Relaxed structures from a DFT study of SiI3N(C(CH3)(NCH(CH3)2))(CH(CH3)2) adsorbed on Co/Si-terminated CoSi2(110)

They can include metastable forms and reference structures, such as a clean host or a free molecule. Learned potentials proposed many of the starting structures, and made any amorphous part.

A slab (C8Co40H17I3N2Si81), relaxed in rev-vdW-DF2 with the first 72 atoms held:
151
Lattice="13.1029 0 0 -4.3676 12.3535 0 0 0 27.5" pbc="T T F"
Co 0 0 6
Co 6.551 0 6
Si 2.184 0.772 6
Si 8.735 0.772 6
Si 0 2.316 6
Si 6.551 2.316 6
Co 2.184 3.088 6
Co 8.735 3.088 6
Si 4.368 3.861 6
Si 10.919 3.861 6
Si 2.184 5.405 6
Si 8.735 5.405 6
Co -2.184 6.177 6
Co 4.368 6.177 6
Si 0 6.949 6
Si 6.551 6.949 6
Si -2.184 8.493 6
Si 4.368 8.493 6
Co 0 9.265 6
Co 6.552 9.265 6
Si 2.184 10.037 6
Si 8.735 10.037 6
Si 0 11.581 6
Si 6.551 11.581 6
Co 3.276 0 7.891
Co 9.827 0 7.891
Si 5.46 0.772 7.891
Si 12.011 0.772 7.891
Si 3.276 2.316 7.891
Si 9.827 2.316 7.891
Co -1.092 3.088 7.891
Co 5.459 3.088 7.891
Si 1.092 3.861 7.891
Si 7.643 3.861 7.891
Si -1.092 5.405 7.891
Si 5.46 5.405 7.891
Co 1.092 6.177 7.891
Co 7.643 6.177 7.891
Si 3.276 6.949 7.891
Si 9.827 6.949 7.891
Si 1.092 8.493 7.891
Si 7.643 8.493 7.891
Co -3.276 9.265 7.891
Co 3.276 9.265 7.891
Si -1.092 10.037 7.891
Si 5.46 10.037 7.891
Si -3.276 11.581 7.891
Si 3.276 11.581 7.891
Co 0 0 9.783
Co 6.551 0 9.783
Si 2.184 0.772 9.783
Si 8.735 0.772 9.783
Si 0 2.316 9.783
Si 6.551 2.316 9.783
Co 2.184 3.088 9.783
Co 8.735 3.088 9.783
Si 4.368 3.861 9.783
Si 10.919 3.861 9.783
Si 2.184 5.405 9.783
Si 8.735 5.405 9.783
Co -2.184 6.177 9.783
Co 4.368 6.177 9.783
Si 0 6.949 9.783
Si 6.551 6.949 9.783
Si -2.184 8.493 9.783
Si 4.368 8.493 9.783
Co 0 9.265 9.783
Co 6.552 9.265 9.783
Si 2.184 10.037 9.783
Si 8.735 10.037 9.783
Si 0 11.581 9.783
Si 6.551 11.581 9.783
Co 5.462 3.069 11.635
Co 1.09 6.192 11.632
Co -3.259 9.271 11.632
Co 3.274 9.265 11.611
Co -1.084 12.35 11.613
Co 5.446 12.351 11.627
Si 5.487 0.741 11.748
Si 12.011 0.752 11.699
Si 3.262 2.318 11.705
Si 9.816 2.32 11.689
Co -1.085 3.083 11.652
Si 7.647 3.849 11.691
Si 1.11 3.867 11.7
Si -1.098 5.415 11.691
Si 5.438 5.395 11.699
Co 7.635 6.183 11.666
Si 3.288 6.945 11.709
Si 9.839 6.947 11.689
Si 1.062 8.516 11.738
Si 7.644 8.517 11.7
Si -1.054 10.026 11.747
Si 5.466 10.027 11.709
Si -3.281 11.594 11.704
Si 3.247 11.6 11.738
Si 8.78 0.76 13.544
Si 0.006 2.307 13.524
Si 10.908 3.869 13.52
Si 8.764 5.385 13.511
Si 6.515 6.976 13.509
Si -2.217 8.509 13.545
Si 2.264 9.972 13.517
Si 2.216 0.736 13.562
Si 6.521 2.335 13.557
Co 2.186 3.091 13.572
Co 8.723 3.074 13.562
Si 4.399 3.843 13.555
Si 2.142 5.423 13.566
Co -2.171 6.193 13.563
Co 4.356 6.17 13.576
Si 0.028 6.925 13.553
Si 4.328 8.521 13.597
Co 6.553 9.28 13.577
Si 8.763 10.012 13.555
Si 6.513 11.617 13.567
Si -0.088 11.657 13.567
Co 8.73 12.346 13.573
Co 0.03 9.311 13.7
Co 2.165 12.306 13.7
H 4.207 1.219 16.078
H 2.427 2.892 16.292
I 0.09 9.099 16.328
I 2.638 12.164 16.33
H 1.75 1.253 16.429
H 8.228 10.843 16.613
C 2.402 1.986 16.922
H -2.389 11.006 16.908
H 4.864 3.338 17.01
H -0.036 0.139 17.091
C 3.82 1.453 17.087
H 9.615 8.829 17.343
C 8.659 11.446 17.426
Si 0.62 11.28 17.584
C 4.735 2.505 17.72
N 3.805 0.137 17.823
C -3.055 10.91 17.791
H 5.73 2.1 17.946
H 1.951 2.264 17.887
C -3.155 9.437 18.199
H 7.994 11.391 18.301
H -2.188 9.046 18.545
H 4.308 2.916 18.645
C 2.864 0.011 18.941
N -2.565 11.668 18.931
H 9.221 9.325 19.018
I 1.382 10.354 19.743
H 2.95 1.879 20.004
C 3.202 0.819 20.166
H 4.273 0.767 20.401
H 2.61 0.454 21.013

A slab (C8Co40H17I3N2Si81), relaxed in rev-vdW-DF2 with the first 72 atoms held:
151
Lattice="13.1029 0 0 -4.3676 12.3535 0 0 0 27.5" pbc="T T F"
Co 0 0 6
Co 6.551 0 6
Si 2.184 0.772 6
Si 8.735 0.772 6
Si 0 2.316 6
Si 6.551 2.316 6
Co 2.184 3.088 6
Co 8.735 3.088 6
Si 4.368 3.861 6
Si 10.919 3.861 6
Si 2.184 5.405 6
Si 8.735 5.405 6
Co -2.184 6.177 6
Co 4.368 6.177 6
Si 0 6.949 6
Si 6.551 6.949 6
Si -2.184 8.493 6
Si 4.368 8.493 6
Co 0 9.265 6
Co 6.552 9.265 6
Si 2.184 10.037 6
Si 8.735 10.037 6
Si 0 11.581 6
Si 6.551 11.581 6
Co 3.276 0 7.891
Co 9.827 0 7.891
Si 5.46 0.772 7.891
Si 12.011 0.772 7.891
Si 3.276 2.316 7.891
Si 9.827 2.316 7.891
Co -1.092 3.088 7.891
Co 5.459 3.088 7.891
Si 1.092 3.861 7.891
Si 7.643 3.861 7.891
Si -1.092 5.405 7.891
Si 5.46 5.405 7.891
Co 1.092 6.177 7.891
Co 7.643 6.177 7.891
Si 3.276 6.949 7.891
Si 9.827 6.949 7.891
Si 1.092 8.493 7.891
Si 7.643 8.493 7.891
Co -3.276 9.265 7.891
Co 3.276 9.265 7.891
Si -1.092 10.037 7.891
Si 5.46 10.037 7.891
Si -3.276 11.581 7.891
Si 3.276 11.581 7.891
Co 0 0 9.783
Co 6.551 0 9.783
Si 2.184 0.772 9.783
Si 8.735 0.772 9.783
Si 0 2.316 9.783
Si 6.551 2.316 9.783
Co 2.184 3.088 9.783
Co 8.735 3.088 9.783
Si 4.368 3.861 9.783
Si 10.919 3.861 9.783
Si 2.184 5.405 9.783
Si 8.735 5.405 9.783
Co -2.184 6.177 9.783
Co 4.368 6.177 9.783
Si 0 6.949 9.783
Si 6.551 6.949 9.783
Si -2.184 8.493 9.783
Si 4.368 8.493 9.783
Co 0 9.265 9.783
Co 6.552 9.265 9.783
Si 2.184 10.037 9.783
Si 8.735 10.037 9.783
Si 0 11.581 9.783
Si 6.551 11.581 9.783
Co 5.461 3.069 11.634
Co 1.09 6.192 11.632
Co -3.259 9.271 11.633
Co 3.273 9.265 11.612
Co -1.084 12.35 11.613
Co 5.446 12.35 11.628
Si 5.487 0.741 11.748
Si 12.011 0.752 11.699
Si 3.262 2.318 11.705
Si 9.816 2.32 11.689
Co -1.085 3.083 11.652
Si 7.647 3.848 11.691
Si 1.109 3.866 11.7
Si -1.099 5.414 11.691
Si 5.438 5.395 11.7
Co 7.635 6.182 11.667
Si 3.288 6.945 11.709
Si 9.839 6.948 11.689
Si 1.061 8.515 11.738
Si 7.644 8.516 11.7
Si -1.055 10.026 11.746
Si 5.465 10.027 11.708
Si -3.281 11.594 11.704
Si 3.246 11.6 11.739
Si 8.778 0.759 13.545
Si 0.005 2.308 13.524
Si 10.908 3.868 13.521
Si 8.765 5.384 13.511
Si 6.514 6.975 13.508
Si -2.218 8.509 13.545
Si 2.264 9.972 13.518
Si 2.216 0.736 13.561
Si 6.52 2.336 13.557
Co 2.186 3.091 13.573
Co 8.723 3.074 13.562
Si 4.399 3.841 13.556
Si 2.141 5.423 13.566
Co -2.172 6.193 13.563
Co 4.355 6.169 13.576
Si 0.028 6.925 13.553
Si 4.327 8.52 13.597
Co 6.552 9.279 13.576
Si 8.761 10.013 13.555
Si 6.514 11.617 13.567
Si -0.09 11.656 13.567
Co 8.73 12.346 13.573
Co 0.03 9.311 13.7
Co 2.163 12.306 13.701
H 4.155 1.188 16.075
H 2.349 2.831 16.282
I 0.096 9.089 16.326
I 2.62 12.173 16.336
H 1.7 1.184 16.443
H 8.221 10.756 16.663
C 2.343 1.933 16.924
H -2.398 10.956 16.941
H 4.78 3.326 16.982
H 13.038 0.061 17.129
C 3.77 1.424 17.084
H 9.642 8.767 17.398
C 8.648 11.369 17.47
Si 0.607 11.271 17.588
C 4.671 2.498 17.701
N 3.782 0.116 17.833
C -3.056 10.856 17.828
H 5.676 2.113 17.921
H 1.895 2.215 17.89
C -3.13 9.385 18.247
H 7.989 11.309 18.348
H 4.245 2.909 18.625
H -2.154 9.011 18.587
N -2.569 11.629 18.96
C -1.517 12.339 18.958
H 9.256 9.267 19.073
I 1.377 10.35 19.745
H 2.921 1.862 20.007
C 3.187 0.807 20.175
H 4.26 0.77 20.403
H 2.605 0.441 21.029

A slab (C8Co40H17I3N2Si81), relaxed in rev-vdW-DF2 with the first 72 atoms held:
151
Lattice="13.1029 0 0 -4.3676 12.3535 0 0 0 27.5" pbc="T T F"
Co 0 0 6
Co 6.551 0 6
Si 2.184 0.772 6
Si 8.735 0.772 6
Si 0 2.316 6
Si 6.551 2.316 6
Co 2.184 3.088 6
Co 8.735 3.088 6
Si 4.368 3.861 6
Si 10.919 3.861 6
Si 2.184 5.405 6
Si 8.735 5.405 6
Co -2.184 6.177 6
Co 4.368 6.177 6
Si 0 6.949 6
Si 6.551 6.949 6
Si -2.184 8.493 6
Si 4.368 8.493 6
Co 0 9.265 6
Co 6.552 9.265 6
Si 2.184 10.037 6
Si 8.735 10.037 6
Si 0 11.581 6
Si 6.551 11.581 6
Co 3.276 0 7.891
Co 9.827 0 7.891
Si 5.46 0.772 7.891
Si 12.011 0.772 7.891
Si 3.276 2.316 7.891
Si 9.827 2.316 7.891
Co -1.092 3.088 7.891
Co 5.459 3.088 7.891
Si 1.092 3.861 7.891
Si 7.643 3.861 7.891
Si -1.092 5.405 7.891
Si 5.46 5.405 7.891
Co 1.092 6.177 7.891
Co 7.643 6.177 7.891
Si 3.276 6.949 7.891
Si 9.827 6.949 7.891
Si 1.092 8.493 7.891
Si 7.643 8.493 7.891
Co -3.276 9.265 7.891
Co 3.276 9.265 7.891
Si -1.092 10.037 7.891
Si 5.46 10.037 7.891
Si -3.276 11.581 7.891
Si 3.276 11.581 7.891
Co 0 0 9.783
Co 6.551 0 9.783
Si 2.184 0.772 9.783
Si 8.735 0.772 9.783
Si 0 2.316 9.783
Si 6.551 2.316 9.783
Co 2.184 3.088 9.783
Co 8.735 3.088 9.783
Si 4.368 3.861 9.783
Si 10.919 3.861 9.783
Si 2.184 5.405 9.783
Si 8.735 5.405 9.783
Co -2.184 6.177 9.783
Co 4.368 6.177 9.783
Si 0 6.949 9.783
Si 6.551 6.949 9.783
Si -2.184 8.493 9.783
Si 4.368 8.493 9.783
Co 0 9.265 9.783
Co 6.552 9.265 9.783
Si 2.184 10.037 9.783
Si 8.735 10.037 9.783
Si 0 11.581 9.783
Si 6.551 11.581 9.783
Co 9.821 0 11.622
Co -1.095 3.101 11.613
Co 1.079 6.202 11.613
Co 3.239 9.262 11.626
Si 5.476 0.763 11.695
Si 12.007 0.784 11.678
Si 3.259 2.311 11.692
Si 9.815 2.323 11.694
Co 5.457 3.087 11.659
Si 7.656 3.848 11.697
Si 1.098 3.866 11.692
Si -1.114 5.412 11.73
Si 5.457 5.415 11.689
Co 7.66 6.172 11.657
Si 3.282 6.939 11.694
Si 9.848 6.901 11.721
Si 7.627 8.486 11.68
Co -3.237 9.257 11.733
Si 5.441 10.031 11.68
Si -3.274 11.608 11.682
Si 3.263 11.589 11.696
Co -1.076 12.328 11.653
Si 1.048 8.528 11.776
Si -1.026 10.026 11.768
Si -2.086 8.392 13.43
Si 8.59 10.128 13.406
Co 13.084 0.041 13.537
Si 8.758 0.748 13.547
Si 2.186 0.789 13.532
Si 6.566 2.303 13.526
Si 4.351 3.869 13.52
Si 8.734 5.394 13.545
Si 0.107 6.901 13.547
Si 6.54 6.952 13.532
Si 4.324 8.514 13.538
Co 6.512 9.267 13.549
Si -0.052 2.37 13.568
Co 2.174 3.096 13.561
Co 8.739 3.084 13.574
Si 10.956 3.779 13.55
Si 2.15 5.417 13.55
Co 4.363 6.174 13.558
Si 2.235 10.024 13.55
Si 0.003 11.618 13.567
Si 6.495 11.623 13.57
Co 2.186 12.346 13.571
Co -2.141 6.155 13.69
Co 0.005 9.245 13.89
H -2.089 10.761 15.12
H 2.35 7.867 15.511
H -3.273 9.54 15.69
N -0.189 9.161 16.005
C -2.423 10.185 15.988
I -1.71 5.769 16.328
H 1.246 6.704 16.288
H 2.256 10.391 16.26
C 1.819 7.628 16.442
C -1.329 9.384 16.595
H -2.84 10.876 16.739
C 0.941 8.769 16.914
H 2.576 7.43 17.218
C 1.759 10.039 17.176
I 8.124 7.699 17.418
H 1.127 10.857 17.553
H 0.481 8.451 17.86
N -1.641 8.919 17.93
H 2.538 9.822 17.922
Si -2.573 7.452 18.007
H -1.367 10.925 18.408
H 9.307 10.479 18.794
C -1.661 10.021 18.969
H 0.392 9.657 19.632
C -3.044 10.273 19.568
C -0.611 9.792 20.056
I 10.716 6.37 20.224
H 9.714 9.412 20.16
H -2.995 11.141 20.242
H -0.853 8.912 20.666
H -0.582 10.67 20.719

A slab (C8Co40H17I3N2Si81), relaxed in rev-vdW-DF2 with the first 72 atoms held:
151
Lattice="13.1029 0 0 -4.3676 12.3535 0 0 0 27.5" pbc="T T F"
Co 0 0 6
Co 6.551 0 6
Si 2.184 0.772 6
Si 8.735 0.772 6
Si 0 2.316 6
Si 6.551 2.316 6
Co 2.184 3.088 6
Co 8.735 3.088 6
Si 4.368 3.861 6
Si 10.919 3.861 6
Si 2.184 5.405 6
Si 8.735 5.405 6
Co -2.184 6.177 6
Co 4.368 6.177 6
Si 0 6.949 6
Si 6.551 6.949 6
Si -2.184 8.493 6
Si 4.368 8.493 6
Co 0 9.265 6
Co 6.552 9.265 6
Si 2.184 10.037 6
Si 8.735 10.037 6
Si 0 11.581 6
Si 6.551 11.581 6
Co 3.276 0 7.891
Co 9.827 0 7.891
Si 5.46 0.772 7.891
Si 12.011 0.772 7.891
Si 3.276 2.316 7.891
Si 9.827 2.316 7.891
Co -1.092 3.088 7.891
Co 5.459 3.088 7.891
Si 1.092 3.861 7.891
Si 7.643 3.861 7.891
Si -1.092 5.405 7.891
Si 5.46 5.405 7.891
Co 1.092 6.177 7.891
Co 7.643 6.177 7.891
Si 3.276 6.949 7.891
Si 9.827 6.949 7.891
Si 1.092 8.493 7.891
Si 7.643 8.493 7.891
Co -3.276 9.265 7.891
Co 3.276 9.265 7.891
Si -1.092 10.037 7.891
Si 5.46 10.037 7.891
Si -3.276 11.581 7.891
Si 3.276 11.581 7.891
Co 0 0 9.783
Co 6.551 0 9.783
Si 2.184 0.772 9.783
Si 8.735 0.772 9.783
Si 0 2.316 9.783
Si 6.551 2.316 9.783
Co 2.184 3.088 9.783
Co 8.735 3.088 9.783
Si 4.368 3.861 9.783
Si 10.919 3.861 9.783
Si 2.184 5.405 9.783
Si 8.735 5.405 9.783
Co -2.184 6.177 9.783
Co 4.368 6.177 9.783
Si 0 6.949 9.783
Si 6.551 6.949 9.783
Si -2.184 8.493 9.783
Si 4.368 8.493 9.783
Co 0 9.265 9.783
Co 6.552 9.265 9.783
Si 2.184 10.037 9.783
Si 8.735 10.037 9.783
Si 0 11.581 9.783
Si 6.551 11.581 9.783
Co 5.457 3.104 11.633
Co 1.109 6.183 11.632
Co 7.641 6.177 11.612
Co 3.284 9.262 11.613
Co 9.814 9.262 11.627
Co 5.462 12.334 11.634
Si 5.478 0.778 11.7
Si 12.015 0.76 11.691
Si 3.269 2.326 11.691
Si 9.806 2.307 11.699
Co 12.003 3.094 11.667
Si 1.104 3.859 11.689
Si 7.656 3.857 11.709
Si -1.091 5.429 11.7
Si 5.428 5.428 11.738
Si 3.313 6.939 11.746
Si 9.833 6.939 11.708
Si 1.087 8.506 11.705
Si 7.615 8.511 11.739
Si -1.091 10.018 11.7
Si 5.488 10.007 11.747
Si -3.286 11.586 11.689
Si 3.262 11.584 11.706
Co -1.084 12.349 11.651
Si 2.175 0.779 13.522
Si 0.031 2.296 13.51
Si 10.882 3.888 13.508
Si 2.149 5.42 13.543
Si 6.629 6.882 13.517
Si 8.781 10.026 13.544
Si 0.005 11.574 13.525
Co 6.554 0.003 13.574
Si 8.768 0.754 13.553
Si 6.509 2.336 13.566
Co 2.197 3.105 13.563
Co 8.723 3.081 13.575
Si 4.396 3.84 13.554
Si 8.695 5.432 13.596
Co -2.183 6.192 13.576
Si 0.027 6.923 13.556
Si -2.222 8.529 13.567
Si 4.28 8.572 13.566
Co -0.005 9.258 13.574
Si 2.217 10.001 13.564
Si 6.522 11.6 13.558
Co 8.724 12.339 13.562
Co 4.396 6.226 13.7
Co 6.533 9.217 13.7
H 4.23 10.514 16.057
I 4.419 6.045 16.332
I 7.019 9.066 16.325
H 2.475 12.209 16.26
H 1.775 10.583 16.432
H -0.511 7.879 16.626
H 1.975 8.003 16.919
C 2.442 11.315 16.906
H 9.284 0.284 16.961
H -0.018 9.523 17.102
C 3.854 10.764 17.066
H 0.845 5.846 17.371
C -0.071 8.477 17.439
Si 4.985 8.223 17.581
C 4.787 11.812 17.679
C 1.31 7.922 17.804
N 3.827 9.457 17.818
H 5.782 11.399 17.896
H 2.006 11.617 17.871
C 1.189 6.454 18.222
H -0.738 8.432 18.312
H 2.152 6.052 18.567
H 4.375 12.234 18.606
N 1.815 8.68 18.938
C 2.889 9.357 18.939
H 0.465 6.358 19.045
I 5.725 7.289 19.744
H 3.012 11.233 19.985
C 3.245 10.17 20.156
H 4.317 10.101 20.387
H 2.65 9.824 21.009
